Relaxed surfaces of Cd2RhFe3O8 (R-3m)

Miller indices refer to the conventional cell with roughly a = 6.2 Å, c = 15.1 Å. A slab's termination, or an adsorbate's site, needn't be the most stable one. Unless it was free, the lattice is the bulk crystal's, which may come from another functional.

A (01-12) slab (8 Cd, 12 Fe, 32 O and 4 Rh atoms), relaxed in r2SCAN+U with the first 26 atoms held:
56
Lattice="8.7559 0 0 0.0458 8.7558 0 0 0 23.1045" pbc="T T F"
O 4.263 2.359 9.033
O 2.38 4.256 9.044
O 8.664 6.737 9.033
O 6.781 8.634 9.044
Rh 0.035 0.036 9.193
Fe 2.232 2.228 9.193
Rh 4.436 4.413 9.193
Fe 6.633 6.605 9.193
O 0.203 2.09 9.342
O 4.604 6.468 9.342
O 2.09 0.197 9.353
O 6.491 4.575 9.353
Cd 5.54 1.168 10.306
Cd 1.185 5.546 10.306
O 0.215 0.21 11.246
O 2.1 2.078 11.224
O 4.616 4.588 11.246
O 6.501 6.456 11.224
Fe 2.243 0.045 11.38
Fe 0.071 2.24 11.369
Fe 6.644 4.423 11.38
Fe 4.472 6.618 11.369
O 6.795 2.394 11.524
O 8.673 4.269 11.503
O 2.44 6.772 11.524
O 4.318 8.647 11.503
Cd 1.056 1.206 6.496
O 6.469 1.937 6.848
O 4.565 0.305 6.917
O 0.324 4.551 6.893
O 1.972 6.437 6.861
O 2.49 2.489 6.961
Fe 4.586 2.276 7.107
O 4.274 4.235 7.143
Fe 2.311 4.557 7.114
Fe 8.769 6.437 7.104
O 8.586 8.545 7.056
Fe 6.489 8.722 7.119
O 6.817 6.767 7.167
Cd 7.64 3.356 7.924
Cd 3.368 7.644 7.917
Cd 7.819 7.792 12.454
Cd 3.331 3.314 12.618
O 8.614 2.375 13.35
Fe 2.139 6.647 13.447
O 4.308 6.758 13.445
O 2.423 8.602 13.367
Rh 4.42 0.081 13.462
Fe 6.657 2.114 13.456
O 6.781 4.259 13.456
Rh 0.103 4.418 13.461
O 4.736 2.048 13.625
O 2.07 4.724 13.625
O 0.166 6.429 13.748
O 6.428 0.138 13.759
Cd 6.245 6.207 14.109

A (01-12) slab (8 Cd, 12 Fe, 32 O and 4 Rh atoms), relaxed in r2SCAN+U with the first 15 atoms held:
56
Lattice="8.7559 0 0 0.0458 8.7558 0 0 0 23.1045" pbc="T T F"
Cd 6.245 6.207 6.496
O 6.428 0.138 6.846
O 0.166 6.429 6.856
O 4.736 2.048 6.979
O 2.07 4.724 6.98
Rh 4.42 0.081 7.143
Fe 6.657 2.114 7.148
O 6.781 4.259 7.149
Rh 0.103 4.418 7.144
Fe 2.139 6.647 7.158
O 4.308 6.758 7.16
O 2.423 8.602 7.238
O 8.614 2.375 7.254
Cd 3.331 3.314 7.987
Cd 7.819 7.792 8.15
O 6.782 2.372 9.135
O 8.637 4.269 9.093
O 2.419 6.767 9.125
O 4.317 8.616 9.093
Fe 2.229 0.046 9.17
Fe 0.061 2.222 9.174
Fe 6.575 4.398 9.225
Fe 4.447 6.554 9.229
O 2.114 2.091 9.305
O 4.585 4.561 9.302
O 6.474 6.437 9.251
O 0.238 0.23 9.415
Cd 5.487 1.173 10.327
Cd 1.198 5.491 10.319
Fe 2.249 2.235 11.208
O 6.51 4.572 11.226
O 4.601 6.482 11.242
O 2.123 0.241 11.338
O 0.26 2.121 11.337
Rh 0.059 0.058 11.426
Rh 4.442 4.421 11.39
Fe 6.601 6.568 11.466
O 8.664 6.765 11.456
O 6.809 8.623 11.451
O 4.203 2.379 11.568
O 2.404 4.205 11.556
Cd 7.662 3.368 12.686
Cd 3.403 7.639 12.703
Fe 6.498 0.039 13.404
O 4.319 4.296 13.392
Fe 0.071 6.49 13.413
O 6.868 6.819 13.402
Fe 4.551 2.308 13.523
Fe 2.331 4.531 13.527
O 8.667 8.62 13.523
O 4.611 0.319 13.624
O 0.342 4.604 13.626
O 6.448 1.977 13.711
O 2.006 6.435 13.728
Cd 1.231 1.222 14.08
O 2.634 2.623 14.132

A (01-12) slab with OH added as an adsorbate (8 Cd, 12 Fe, 1 H, 33 O and 4 Rh atoms, net moment 3 μB), relaxed in r2SCAN+U with the first 15 atoms held:
58
Lattice="8.7559 0 0 0.0458 8.7558 0 0 0 23.1045" pbc="T T F"
Cd 1.056 1.206 6.496
O 6.469 1.937 6.848
O 4.565 0.305 6.917
O 0.324 4.551 6.893
O 1.972 6.437 6.861
O 2.49 2.489 6.961
Fe 4.586 2.276 7.107
O 4.274 4.235 7.143
Fe 2.311 4.557 7.114
Fe 8.769 6.437 7.104
O 8.586 8.545 7.056
Fe 6.489 8.722 7.119
O 6.817 6.767 7.167
Cd 7.64 3.356 7.924
Cd 3.368 7.644 7.917
Rh 0.04 0.026 9.147
O 4.251 2.364 9.055
O 2.397 4.233 9.068
Fe 6.588 6.555 9.109
O 8.644 6.732 9.079
O 6.787 8.603 9.083
O 0.242 2.095 9.239
Rh 4.431 4.4 9.175
O 2.107 0.214 9.276
Fe 2.256 2.223 9.251
O 6.487 4.567 9.32
O 4.573 6.46 9.292
Cd 5.537 1.141 10.299
Cd 1.159 5.493 10.27
O 0.237 0.219 11.162
O 4.545 4.537 11.244
O 6.452 6.431 11.223
O 2.104 2.086 11.254
O 6.813 2.473 11.315
Fe 6.541 4.407 11.348
Fe 4.428 6.549 11.271
Fe 2.24 0.083 11.398
Fe 0.032 2.219 11.352
O 2.386 6.821 11.394
O 8.625 4.287 11.515
O 4.295 8.67 11.487
Cd 7.876 7.628 12.344
Cd 3.396 3.211 12.664
O 8.481 2.318 13.331
Fe 2.174 6.535 13.342
O 4.26 6.606 13.258
O 6.468 0.191 13.366
Fe 6.621 2.141 13.391
O 6.708 4.271 13.447
O 2.571 8.506 13.424
Rh 0.062 4.377 13.453
O 2.056 4.623 13.547
Rh 4.557 8.625 13.481
O 4.808 1.92 13.662
O 0.243 6.37 13.687
Cd 6.031 6.074 14.375
O 5.102 7.89 15.342
H 5.749 8.503 15.712

A (01-12) slab with OH added as an adsorbate (8 Cd, 12 Fe, 1 H, 33 O and 4 Rh atoms, net moment 1 μB), relaxed in r2SCAN+U with the first 15 atoms held:
58
Lattice="8.7559 0 0 0.0458 8.7558 0 0 0 23.1045" pbc="T T F"
Cd 1.056 1.206 6.496
O 6.469 1.937 6.848
O 4.565 0.305 6.917
O 0.324 4.551 6.893
O 1.972 6.437 6.861
O 2.49 2.489 6.961
Fe 4.586 2.276 7.107
O 4.274 4.235 7.143
Fe 2.311 4.557 7.114
Fe 8.769 6.437 7.104
O 8.586 8.545 7.056
Fe 6.489 8.722 7.119
O 6.817 6.767 7.167
Cd 7.64 3.356 7.924
Cd 3.368 7.644 7.917
Rh 0.039 0.036 9.146
O 4.254 2.362 9.054
O 2.398 4.234 9.063
Fe 6.582 6.55 9.109
O 8.637 6.737 9.079
O 6.785 8.601 9.083
Fe 2.253 2.222 9.237
Rh 4.43 4.395 9.182
O 2.101 0.222 9.26
O 0.232 2.104 9.25
O 6.489 4.549 9.339
O 4.574 6.458 9.292
Cd 5.53 1.132 10.283
Cd 1.154 5.493 10.261
O 0.235 0.241 11.153
O 2.125 2.111 11.232
O 6.436 6.434 11.223
O 4.544 4.522 11.263
Fe 4.402 6.526 11.277
Fe 2.23 0.085 11.422
Fe 0.101 2.244 11.381
O 6.782 2.43 11.403
Fe 6.544 4.431 11.36
O 2.392 6.805 11.381
O 8.604 4.289 11.499
O 4.296 8.669 11.504
Cd 7.863 7.653 12.324
Cd 3.347 3.226 12.704
Fe 6.684 2.115 13.332
O 8.609 2.373 13.323
Fe 2.158 6.597 13.343
O 4.259 6.663 13.254
O 6.523 0.203 13.433
Rh 0.081 4.424 13.441
O 2.488 8.548 13.39
O 6.727 4.287 13.459
Rh 4.549 8.682 13.476
O 2.058 4.678 13.561
O 4.714 1.867 13.669
O 0.225 6.416 13.684
Cd 6.063 6.124 14.333
O 5.121 7.922 15.323
H 5.857 8.508 15.551

A (01-12) slab with O added as an adsorbate (8 Cd, 12 Fe, 33 O and 4 Rh atoms), relaxed in r2SCAN+U with the first 15 atoms held:
57
Lattice="8.7559 0 0 0.0458 8.7558 0 0 0 23.1045" pbc="T T F"
Cd 1.056 1.206 6.496
O 6.469 1.937 6.848
O 4.565 0.305 6.917
O 0.324 4.551 6.893
O 1.972 6.437 6.861
O 2.49 2.489 6.961
Fe 4.586 2.276 7.107
O 4.274 4.235 7.143
Fe 2.311 4.557 7.114
Fe 8.769 6.437 7.104
O 8.586 8.545 7.056
Fe 6.489 8.722 7.119
O 6.817 6.767 7.167
Cd 7.64 3.356 7.924
Cd 3.368 7.644 7.917
O 4.233 2.381 9.046
Rh 0.037 0.025 9.141
O 2.388 4.25 9.065
Fe 6.597 6.543 9.105
O 8.644 6.724 9.08
O 6.781 8.594 9.091
O 0.228 2.079 9.228
Fe 2.225 2.238 9.234
Rh 4.418 4.414 9.179
O 2.105 0.216 9.264
O 6.472 4.55 9.325
O 4.586 6.475 9.313
Cd 5.478 1.139 10.248
Cd 1.178 5.525 10.299
O 0.243 0.219 11.153
O 2.13 2.103 11.228
Fe 6.572 4.367 11.32
O 4.549 4.548 11.255
O 6.474 6.421 11.256
Fe 4.46 6.529 11.303
Fe 2.243 0.093 11.399
Fe 0.1 2.236 11.413
O 6.777 2.338 11.412
O 8.64 4.194 11.37
O 2.458 6.8 11.424
O 4.344 8.587 11.521
Cd 7.596 7.947 12.274
Cd 3.243 3.357 12.687
O 8.543 2.468 13.348
O 6.635 4.252 13.334
Fe 6.591 2.173 13.376
Rh 8.676 4.533 13.366
Fe 2.316 6.659 13.378
O 2.376 8.609 13.352
Rh 4.391 0.101 13.464
O 1.924 4.833 13.503
O 4.311 6.742 13.457
O 4.659 2.061 13.603
O 6.387 0.221 13.731
O 0.035 6.535 13.667
Cd 6.155 6.161 14.298
O 8.295 6.006 14.931

A (01-12) slab with O added as an adsorbate (8 Cd, 12 Fe, 33 O and 4 Rh atoms, net moment 2 μB), relaxed in r2SCAN+U with the first 15 atoms held:
57
Lattice="8.7559 0 0 0.0458 8.7558 0 0 0 23.1045" pbc="T T F"
Cd 1.056 1.206 6.496
O 6.469 1.937 6.848
O 4.565 0.305 6.917
O 0.324 4.551 6.893
O 1.972 6.437 6.861
O 2.49 2.489 6.961
Fe 4.586 2.276 7.107
O 4.274 4.235 7.143
Fe 2.311 4.557 7.114
Fe 8.769 6.437 7.104
O 8.586 8.545 7.056
Fe 6.489 8.722 7.119
O 6.817 6.767 7.167
Cd 7.64 3.356 7.924
Cd 3.368 7.644 7.917
O 4.254 2.374 9.049
Rh 0.045 0.038 9.128
O 2.395 4.249 9.063
Fe 6.575 6.55 9.112
O 8.633 6.737 9.083
O 6.786 8.596 9.091
O 2.11 0.223 9.248
O 0.243 2.103 9.221
Fe 2.253 2.235 9.224
Rh 4.425 4.411 9.184
O 6.485 4.557 9.334
O 4.573 6.469 9.327
Cd 5.465 1.096 10.286
Cd 1.153 5.502 10.271
O 0.283 0.258 11.118
O 2.139 2.123 11.214
Fe 6.518 4.353 11.332
O 4.532 4.547 11.264
O 6.434 6.4 11.303
Fe 4.4 6.559 11.334
Fe 2.281 0.097 11.386
Fe 0.111 2.245 11.369
O 6.798 2.351 11.371
O 2.379 6.781 11.439
O 8.592 4.268 11.469
O 4.305 8.586 11.51
Cd 7.838 7.789 12.225
Cd 3.298 3.313 12.7
Fe 6.633 2.061 13.324
O 8.583 2.325 13.304
O 6.702 4.174 13.394
Rh 8.776 4.382 13.417
Fe 2.06 6.621 13.374
O 4.261 6.695 13.415
O 2.395 8.583 13.356
O 4.711 1.948 13.506
O 6.406 0.065 13.579
O 1.987 4.723 13.587
O 0.061 6.408 13.645
Rh 4.421 8.739 13.616
Cd 6.302 6.23 13.982
O 4.349 8.65 15.352

A (01-12) slab with O2H added as an adsorbate (8 Cd, 12 Fe, 1 H, 34 O and 4 Rh atoms, net moment 1 μB), relaxed in r2SCAN+U with the first 15 atoms held:
59
Lattice="8.7559 0 0 0.0458 8.7558 0 0 0 23.1045" pbc="T T F"
Cd 1.056 1.206 6.496
O 6.469 1.937 6.848
O 4.565 0.305 6.917
O 0.324 4.551 6.893
O 1.972 6.437 6.861
O 2.49 2.489 6.961
Fe 4.586 2.276 7.107
O 4.274 4.235 7.143
Fe 2.311 4.557 7.114
Fe 8.769 6.437 7.104
O 8.586 8.545 7.056
Fe 6.489 8.722 7.119
O 6.817 6.767 7.167
Cd 7.64 3.356 7.924
Cd 3.368 7.644 7.917
Rh 0.043 0.038 9.133
O 4.253 2.371 9.05
O 2.396 4.245 9.063
Fe 6.577 6.546 9.113
O 8.635 6.739 9.082
O 6.786 8.596 9.088
O 0.24 2.104 9.23
Fe 2.252 2.23 9.229
Rh 4.427 4.407 9.183
O 2.108 0.223 9.255
O 6.486 4.549 9.339
O 4.573 6.467 9.316
Cd 5.491 1.114 10.277
Cd 1.158 5.503 10.265
O 0.269 0.256 11.128
O 2.135 2.124 11.223
O 4.54 4.538 11.263
O 6.439 6.412 11.263
Fe 4.41 6.545 11.32
Fe 2.263 0.1 11.407
Fe 0.109 2.248 11.374
O 6.797 2.369 11.389
Fe 6.529 4.378 11.352
O 2.393 6.791 11.418
O 8.601 4.277 11.478
O 4.3 8.621 11.508
Cd 7.848 7.745 12.244
Cd 3.321 3.289 12.702
Fe 6.659 2.058 13.333
O 8.598 2.34 13.313
O 4.288 6.697 13.348
O 6.723 4.218 13.411
Rh 0.049 4.395 13.424
Fe 2.093 6.616 13.357
O 2.422 8.561 13.376
O 4.723 1.922 13.546
Rh 4.476 8.713 13.53
O 6.455 0.096 13.553
O 2.023 4.713 13.599
O 0.111 6.41 13.658
Cd 6.296 6.233 14.115
O 4.404 8.493 15.408
O 5.483 7.593 15.891
H 4.988 7.149 16.594

A (01-12) slab with O2H added as an adsorbate (8 Cd, 12 Fe, 1 H, 34 O and 4 Rh atoms, net moment 3 μB), relaxed in r2SCAN+U with the first 15 atoms held:
59
Lattice="8.7559 0 0 0.0458 8.7558 0 0 0 23.1045" pbc="T T F"
Cd 1.056 1.206 6.496
O 6.469 1.937 6.848
O 4.565 0.305 6.917
O 0.324 4.551 6.893
O 1.972 6.437 6.861
O 2.49 2.489 6.961
Fe 4.586 2.276 7.107
O 4.274 4.235 7.143
Fe 2.311 4.557 7.114
Fe 8.769 6.437 7.104
O 8.586 8.545 7.056
Fe 6.489 8.722 7.119
O 6.817 6.767 7.167
Cd 7.64 3.356 7.924
Cd 3.368 7.644 7.917
Rh 0.045 0.029 9.133
O 4.254 2.372 9.053
O 2.397 4.24 9.066
Fe 6.581 6.557 9.114
O 8.639 6.734 9.08
O 6.787 8.599 9.087
O 0.249 2.096 9.217
Fe 2.258 2.227 9.241
Rh 4.428 4.41 9.179
O 2.11 0.216 9.265
O 6.487 4.572 9.317
O 4.573 6.469 9.319
Cd 5.499 1.118 10.296
Cd 1.158 5.502 10.268
O 0.261 0.232 11.132
O 2.112 2.111 11.238
Fe 0.049 2.225 11.333
O 6.824 2.421 11.292
Fe 6.535 4.361 11.321
O 4.543 4.548 11.256
O 6.45 6.415 11.276
Fe 4.425 6.557 11.319
Fe 2.254 0.091 11.408
O 2.395 6.781 11.429
O 8.624 4.271 11.491
O 4.297 8.619 11.503
Cd 7.839 7.751 12.296
Cd 3.336 3.291 12.661
O 8.495 2.291 13.316
Fe 6.636 2.115 13.385
O 6.707 4.181 13.379
Rh 0.043 4.362 13.434
Fe 2.11 6.594 13.36
O 4.294 6.69 13.366
O 2.45 8.542 13.381
O 4.792 1.946 13.517
Rh 4.507 8.715 13.526
O 6.46 0.162 13.55
O 2.024 4.684 13.605
O 0.117 6.37 13.667
Cd 6.264 6.155 14.12
O 4.462 8.529 15.407
O 5.508 7.576 15.865
H 5.018 7.159 16.587

A (01-12) slab with O2H added as an adsorbate (8 Cd, 12 Fe, 1 H, 34 O and 4 Rh atoms, net moment 1 μB), relaxed in r2SCAN+U with the first 15 atoms held:
59
Lattice="8.7559 0 0 0.0458 8.7558 0 0 0 23.1045" pbc="T T F"
Cd 1.056 1.206 6.496
O 6.469 1.937 6.848
O 4.565 0.305 6.917
O 0.324 4.551 6.893
O 1.972 6.437 6.861
O 2.49 2.489 6.961
Fe 4.586 2.276 7.107
O 4.274 4.235 7.143
Fe 2.311 4.557 7.114
Fe 8.769 6.437 7.104
O 8.586 8.545 7.056
Fe 6.489 8.722 7.119
O 6.817 6.767 7.167
Cd 7.64 3.356 7.924
Cd 3.368 7.644 7.917
O 4.252 2.374 9.048
Rh 0.043 0.038 9.129
O 2.396 4.25 9.064
Fe 6.577 6.55 9.114
O 8.633 6.738 9.081
O 6.787 8.597 9.089
O 0.244 2.103 9.222
Fe 2.252 2.236 9.225
Rh 4.429 4.411 9.181
O 2.109 0.221 9.254
O 6.489 4.556 9.338
O 4.576 6.466 9.321
Cd 5.481 1.115 10.282
Cd 1.151 5.504 10.27
O 0.277 0.255 11.119
O 2.137 2.117 11.216
Fe 6.529 4.356 11.342
O 4.541 4.546 11.256
O 6.44 6.405 11.307
Fe 4.407 6.551 11.331
Fe 2.271 0.096 11.379
Fe 0.11 2.243 11.378
O 6.811 2.353 11.38
O 2.379 6.788 11.435
O 8.601 4.268 11.475
O 4.306 8.577 11.468
Cd 7.834 7.803 12.256
Cd 3.306 3.324 12.68
Fe 6.634 2.046 13.34
O 8.585 2.322 13.316
O 4.715 1.941 13.442
O 6.703 4.184 13.402
Rh 8.776 4.381 13.423
Fe 2.069 6.597 13.363
O 4.236 6.693 13.403
O 2.368 8.587 13.383
Rh 4.419 8.743 13.518
O 6.42 0.064 13.633
O 1.989 4.705 13.591
O 0.079 6.405 13.642
Cd 6.277 6.24 13.986
H 2.482 0.371 15.05
O 4.328 8.719 15.405
O 3.03 0.338 15.884

A (01-12) slab with O2H added as an adsorbate (8 Cd, 12 Fe, 1 H, 34 O and 4 Rh atoms, net moment 3 μB), relaxed in r2SCAN+U with the first 15 atoms held:
59
Lattice="8.7559 0 0 0.0458 8.7558 0 0 0 23.1045" pbc="T T F"
Cd 1.056 1.206 6.496
O 6.469 1.937 6.848
O 4.565 0.305 6.917
O 0.324 4.551 6.893
O 1.972 6.437 6.861
O 2.49 2.489 6.961
Fe 4.586 2.276 7.107
O 4.274 4.235 7.143
Fe 2.311 4.557 7.114
Fe 8.769 6.437 7.104
O 8.586 8.545 7.056
Fe 6.489 8.722 7.119
O 6.817 6.767 7.167
Cd 7.64 3.356 7.924
Cd 3.368 7.644 7.917
Rh 0.047 0.03 9.127
O 4.253 2.376 9.051
O 2.396 4.248 9.068
Fe 6.583 6.56 9.116
O 8.639 6.734 9.081
O 6.791 8.598 9.088
O 0.253 2.095 9.208
Fe 2.259 2.233 9.238
Rh 4.429 4.416 9.178
O 2.114 0.216 9.264
O 6.489 4.579 9.318
O 4.577 6.472 9.323
Cd 5.487 1.115 10.295
Cd 1.155 5.507 10.277
O 0.276 0.236 11.119
O 2.118 2.11 11.234
Fe 0.051 2.224 11.332
O 6.834 2.401 11.28
Fe 6.532 4.337 11.317
O 4.543 4.557 11.252
O 6.446 6.411 11.321
Fe 4.42 6.56 11.327
Fe 2.267 0.093 11.391
O 8.623 4.262 11.486
O 2.391 6.779 11.451
O 4.309 8.58 11.475
Cd 7.811 7.839 12.295
Cd 3.317 3.33 12.648
O 8.482 2.27 13.318
O 4.773 1.959 13.42
Fe 6.619 2.086 13.394
O 6.685 4.15 13.362
Rh 8.765 4.347 13.431
Fe 2.067 6.58 13.369
O 4.252 6.711 13.427
O 2.368 8.572 13.397
Rh 4.435 8.754 13.52
O 1.986 4.685 13.602
O 0.065 6.367 13.64
O 6.432 0.117 13.663
Cd 6.276 6.192 13.967
H 2.481 0.39 15.034
O 4.288 0.016 15.409
O 3.036 0.427 15.864

A (01-12) slab with O2H added as an adsorbate (8 Cd, 12 Fe, 1 H, 34 O and 4 Rh atoms, net moment 1 μB), relaxed in r2SCAN+U with the first 15 atoms held:
59
Lattice="8.7559 0 0 0.0458 8.7558 0 0 0 23.1045" pbc="T T F"
Cd 1.056 1.206 6.496
O 6.469 1.937 6.848
O 4.565 0.305 6.917
O 0.324 4.551 6.893
O 1.972 6.437 6.861
O 2.49 2.489 6.961
Fe 4.586 2.276 7.107
O 4.274 4.235 7.143
Fe 2.311 4.557 7.114
Fe 8.769 6.437 7.104
O 8.586 8.545 7.056
Fe 6.489 8.722 7.119
O 6.817 6.767 7.167
Cd 7.64 3.356 7.924
Cd 3.368 7.644 7.917
O 4.249 2.367 9.05
Rh 0.034 0.032 9.148
O 2.397 4.236 9.063
Fe 6.574 6.564 9.104
O 8.634 6.734 9.081
O 6.778 8.605 9.086
O 0.23 2.101 9.247
Fe 2.247 2.221 9.228
Rh 4.428 4.402 9.181
O 2.096 0.216 9.258
O 6.489 4.557 9.321
O 4.571 6.457 9.305
Cd 5.494 1.126 10.286
Cd 1.158 5.492 10.264
O 0.234 0.226 11.162
O 2.122 2.105 11.222
O 6.45 6.432 11.228
Fe 6.544 4.422 11.305
O 4.556 4.538 11.263
Fe 4.417 6.564 11.305
Fe 2.265 0.081 11.403
Fe 0.105 2.224 11.385
O 6.793 2.407 11.386
O 2.388 6.789 11.405
O 8.602 4.284 11.503
O 4.301 8.609 11.469
Cd 7.9 7.589 12.302
Cd 3.35 3.226 12.68
Fe 6.65 2.24 13.327
O 8.596 2.352 13.323
O 4.247 6.641 13.331
O 6.73 4.245 13.435
Rh 0.096 4.41 13.445
Fe 2.169 6.587 13.359
O 2.499 8.565 13.381
O 4.788 1.9 13.548
Rh 4.51 8.659 13.542
O 6.584 0.126 13.64
O 2.059 4.656 13.574
O 0.252 6.407 13.693
Cd 5.964 5.914 14.433
H 6.83 8.642 14.562
O 4.6 8.382 15.425
O 5.629 7.557 15.801

A (01-12) slab with O2H added as an adsorbate (8 Cd, 12 Fe, 1 H, 34 O and 4 Rh atoms, net moment 1 μB), relaxed in r2SCAN+U with the first 15 atoms held:
59
Lattice="8.7559 0 0 0.0458 8.7558 0 0 0 23.1045" pbc="T T F"
Cd 1.056 1.206 6.496
O 6.469 1.937 6.848
O 4.565 0.305 6.917
O 0.324 4.551 6.893
O 1.972 6.437 6.861
O 2.49 2.489 6.961
Fe 4.586 2.276 7.107
O 4.274 4.235 7.143
Fe 2.311 4.557 7.114
Fe 8.769 6.437 7.104
O 8.586 8.545 7.056
Fe 6.489 8.722 7.119
O 6.817 6.767 7.167
Cd 7.64 3.356 7.924
Cd 3.368 7.644 7.917
O 4.252 2.375 9.048
Rh 0.043 0.039 9.128
O 2.396 4.248 9.063
Fe 6.575 6.549 9.114
O 8.633 6.738 9.082
O 6.787 8.594 9.088
O 2.106 0.226 9.246
O 0.239 2.105 9.229
Fe 2.252 2.234 9.228
Rh 4.427 4.412 9.184
O 6.487 4.557 9.338
O 4.575 6.47 9.327
Cd 5.477 1.101 10.27
Cd 1.152 5.501 10.271
O 0.274 0.262 11.117
O 2.141 2.125 11.222
Fe 6.524 4.365 11.34
O 4.537 4.545 11.262
O 6.436 6.407 11.307
Fe 4.4 6.557 11.341
Fe 2.267 0.092 11.39
Fe 0.109 2.245 11.377
O 6.773 2.357 11.394
O 2.384 6.78 11.433
O 8.592 4.264 11.469
O 4.302 8.594 11.49
Cd 7.847 7.79 12.25
Cd 3.323 3.305 12.69
Fe 6.638 2.07 13.339
O 8.583 2.326 13.309
O 6.713 4.192 13.402
Rh 0.03 4.386 13.416
Fe 2.078 6.612 13.375
O 4.247 6.69 13.42
O 2.386 8.575 13.351
Rh 4.415 8.741 13.538
O 6.399 0.101 13.55
O 1.998 4.712 13.582
O 0.075 6.405 13.65
O 4.704 2.015 13.709
Cd 6.281 6.236 13.986
H 4.488 1.772 15.248
O 4.366 8.687 15.438
O 4.395 1.155 16.059

A (01-12) slab with O2H added as an adsorbate (8 Cd, 12 Fe, 1 H, 34 O and 4 Rh atoms, net moment 1 μB), relaxed in r2SCAN+U with the first 15 atoms held:
59
Lattice="8.7559 0 0 0.0458 8.7558 0 0 0 23.1045" pbc="T T F"
Cd 1.056 1.206 6.496
O 6.469 1.937 6.848
O 4.565 0.305 6.917
O 0.324 4.551 6.893
O 1.972 6.437 6.861
O 2.49 2.489 6.961
Fe 4.586 2.276 7.107
O 4.274 4.235 7.143
Fe 2.311 4.557 7.114
Fe 8.769 6.437 7.104
O 8.586 8.545 7.056
Fe 6.489 8.722 7.119
O 6.817 6.767 7.167
Cd 7.64 3.356 7.924
Cd 3.368 7.644 7.917
O 4.25 2.372 9.05
Rh 0.032 0.03 9.145
O 2.398 4.243 9.064
Fe 6.584 6.56 9.114
O 8.636 6.733 9.078
O 6.779 8.601 9.085
O 0.231 2.098 9.236
Fe 2.247 2.225 9.218
Rh 4.43 4.407 9.182
O 2.095 0.217 9.254
O 6.49 4.555 9.331
O 4.579 6.464 9.309
Cd 5.5 1.129 10.277
Cd 1.159 5.506 10.271
O 0.229 0.221 11.157
O 2.123 2.107 11.206
Fe 6.555 4.412 11.324
O 4.561 4.545 11.264
O 6.459 6.429 11.252
Fe 4.427 6.565 11.306
Fe 2.242 0.081 11.393
Fe 0.107 2.226 11.369
O 6.8 2.395 11.386
O 2.405 6.791 11.406
O 8.609 4.279 11.491
O 4.294 8.628 11.475
Cd 7.827 7.693 12.375
Cd 3.314 3.267 12.652
Fe 6.685 2.143 13.327
O 8.625 2.361 13.308
O 4.274 6.7 13.331
O 6.742 4.2 13.435
Rh 0.098 4.416 13.433
Fe 2.148 6.622 13.359
O 2.468 8.584 13.366
O 4.738 1.922 13.512
Rh 4.504 8.74 13.508
O 6.528 0.199 13.646
O 2.06 4.696 13.583
O 0.228 6.417 13.668
Cd 6.006 5.928 14.337
H 6.455 8.355 14.921
O 4.609 8.376 15.381
O 5.906 7.768 15.634

A (01-12) slab with OH added as an adsorbate (8 Cd, 12 Fe, 1 H, 33 O and 4 Rh atoms, net moment 1 μB), relaxed in r2SCAN+U with the first 15 atoms held:
58
Lattice="8.7559 0 0 0.0458 8.7558 0 0 0 23.1045" pbc="T T F"
Cd 1.056 1.206 6.496
O 6.469 1.937 6.848
O 4.565 0.305 6.917
O 0.324 4.551 6.893
O 1.972 6.437 6.861
O 2.49 2.489 6.961
Fe 4.586 2.276 7.107
O 4.274 4.235 7.143
Fe 2.311 4.557 7.114
Fe 8.769 6.437 7.104
O 8.586 8.545 7.056
Fe 6.489 8.722 7.119
O 6.817 6.767 7.167
Cd 7.64 3.356 7.924
Cd 3.368 7.644 7.917
O 4.245 2.383 9.045
Rh 0.042 0.02 9.131
O 2.38 4.264 9.071
Fe 6.594 6.549 9.126
O 8.657 6.72 9.09
O 6.791 8.589 9.083
O 0.235 2.089 9.208
Fe 2.25 2.238 9.213
Rh 4.418 4.419 9.181
O 2.105 0.216 9.251
O 6.476 4.551 9.329
O 4.573 6.476 9.327
Cd 5.51 1.138 10.237
Cd 1.221 5.563 10.352
O 0.248 0.232 11.131
O 2.121 2.126 11.191
Fe 0.099 2.24 11.313
Fe 6.524 4.387 11.332
O 4.536 4.556 11.263
O 6.469 6.423 11.267
Fe 4.432 6.552 11.329
Fe 2.24 0.082 11.394
O 6.811 2.374 11.359
O 8.598 4.288 11.46
O 4.333 8.611 11.461
O 2.426 6.813 11.567
Cd 7.858 7.775 12.349
Cd 3.242 3.342 12.662
Fe 6.631 2.113 13.31
O 8.644 2.399 13.262
O 2.464 8.703 13.325
Rh 4.436 0.105 13.399
O 6.687 4.153 13.392
Rh 8.741 4.412 13.411
O 4.379 6.765 13.392
O 4.698 2.054 13.52
O 1.888 4.795 13.476
O 6.449 0.195 13.61
Fe 2.384 6.704 13.64
O 8.44 6.297 13.873
Cd 6.263 6.193 14.142
O 2.345 6.801 15.469
H 1.552 6.423 15.856

A (01-12) slab with OH added as an adsorbate (8 Cd, 12 Fe, 1 H, 33 O and 4 Rh atoms, net moment 1 μB), relaxed in r2SCAN+U with the first 15 atoms held:
58
Lattice="8.7559 0 0 0.0458 8.7558 0 0 0 23.1045" pbc="T T F"
Cd 1.056 1.206 6.496
O 6.469 1.937 6.848
O 4.565 0.305 6.917
O 0.324 4.551 6.893
O 1.972 6.437 6.861
O 2.49 2.489 6.961
Fe 4.586 2.276 7.107
O 4.274 4.235 7.143
Fe 2.311 4.557 7.114
Fe 8.769 6.437 7.104
O 8.586 8.545 7.056
Fe 6.489 8.722 7.119
O 6.817 6.767 7.167
Cd 7.64 3.356 7.924
Cd 3.368 7.644 7.917
O 4.244 2.382 9.046
Rh 0.036 0.021 9.133
O 2.381 4.26 9.071
Fe 6.595 6.551 9.127
O 8.656 6.722 9.087
O 6.785 8.591 9.082
O 2.096 0.221 9.241
O 0.225 2.092 9.218
Fe 2.251 2.23 9.216
Rh 4.418 4.417 9.181
O 6.479 4.55 9.326
O 4.579 6.474 9.316
Cd 5.513 1.143 10.241
Cd 1.224 5.569 10.349
O 0.238 0.224 11.14
O 2.108 2.121 11.192
Fe 0.091 2.226 11.303
Fe 6.526 4.401 11.327
O 4.54 4.555 11.262
O 6.472 6.424 11.251
Fe 4.418 6.56 11.315
Fe 2.235 0.054 11.417
O 6.813 2.384 11.366
O 8.611 4.288 11.482
O 2.449 6.822 11.518
O 4.33 8.632 11.467
Cd 7.849 7.759 12.361
Cd 3.213 3.363 12.639
Fe 6.586 2.129 13.31
O 8.663 2.432 13.275
O 2.432 8.696 13.349
Rh 4.434 0.116 13.405
O 6.697 4.163 13.392
Rh 8.747 4.397 13.434
O 4.394 6.772 13.362
O 4.666 2.073 13.532
O 1.881 4.825 13.516
O 6.451 0.221 13.593
Fe 2.434 6.738 13.747
O 8.38 6.267 13.885
Cd 6.225 6.186 14.183
O 2.547 6.796 15.589
H 2.278 5.998 16.048
